Relaxed crystal structures

Rh2O3 (R-3c), relaxed in HSE06:
{"group": "R-3c", "cell": {"a": 5.102, "c": 13.846}, "sites": [["Rh", "12c", 0, 0, 0.348], ["O", "18e", 0.2999, 0, 0.25]]}

GaRhO3 (R3c), relaxed in r2SCAN:
{"group": "R3c", "cell": {"a": 5.087, "c": 13.579}, "sites": [["Rh", "6a", 0, 0, 0.349], ["Ga", "6a", 0, 0, 0.145], ["O", "18b", 0.2941, 0.9859, 0.2508]]}

GaRhO3 (C2/m), relaxed in r2SCAN:
{"group": "C2/m", "cell": {"a": 12.36, "b": 3.118, "c": 5.844, "beta": 102.34}, "sites": [["Ga", "4i", 0.0896, 0, 0.8065], ["Rh", "4i", 0.3406, 0, 0.6718], ["O", "4i", 0.1677, 0, 0.1117], ["O", "4i", 0.1718, 0, 0.5683], ["O", "4i", 0.4902, 0, 0.2475]]}

GaRhO3 (R-3), relaxed in r2SCAN:
{"group": "R-3", "cell": {"a": 5.081, "c": 13.671}, "sites": [["Rh", "6c", 0, 0, 0.345], ["Ga", "6c", 0, 0, 0.1418], ["O", "18f", 0.3031, 0.0027, 0.2469]]}

GaRhO3 (P63/mmc), relaxed in r2SCAN:
{"group": "P6_3/mmc", "cell": {"a": 3.188, "c": 11.925}, "sites": [["Rh", "2a", 0, 0, 0], ["Ga", "2c", "1/3", "2/3", 0.25], ["O", "2b", 0, 0, 0.25], ["O", "4f", "1/3", "2/3", 0.0811]]}

GaRhO3 (R3m), relaxed in r2SCAN:
{"group": "R3m", "cell": {"a": 3.193, "c": 17.727}, "sites": [["Ga", "3a", 0, 0, 0], ["Rh", "3a", 0, 0, 0.5009], ["O", "3a", 0, 0, 0.1133], ["O", "3a", 0, 0, 0.8874], ["O", "3a", 0, 0, 0.3323]]}

GaRhO3 (P63/mmc), relaxed in r2SCAN:
{"group": "P6_3/mmc", "cell": {"a": 3.198, "c": 11.731}, "sites": [["Rh", "2a", 0, 0, 0], ["Ga", "2c", "1/3", "2/3", 0.25], ["O", "2d", "1/3", "2/3", 0.75], ["O", "4f", "1/3", "2/3", 0.0801]]}
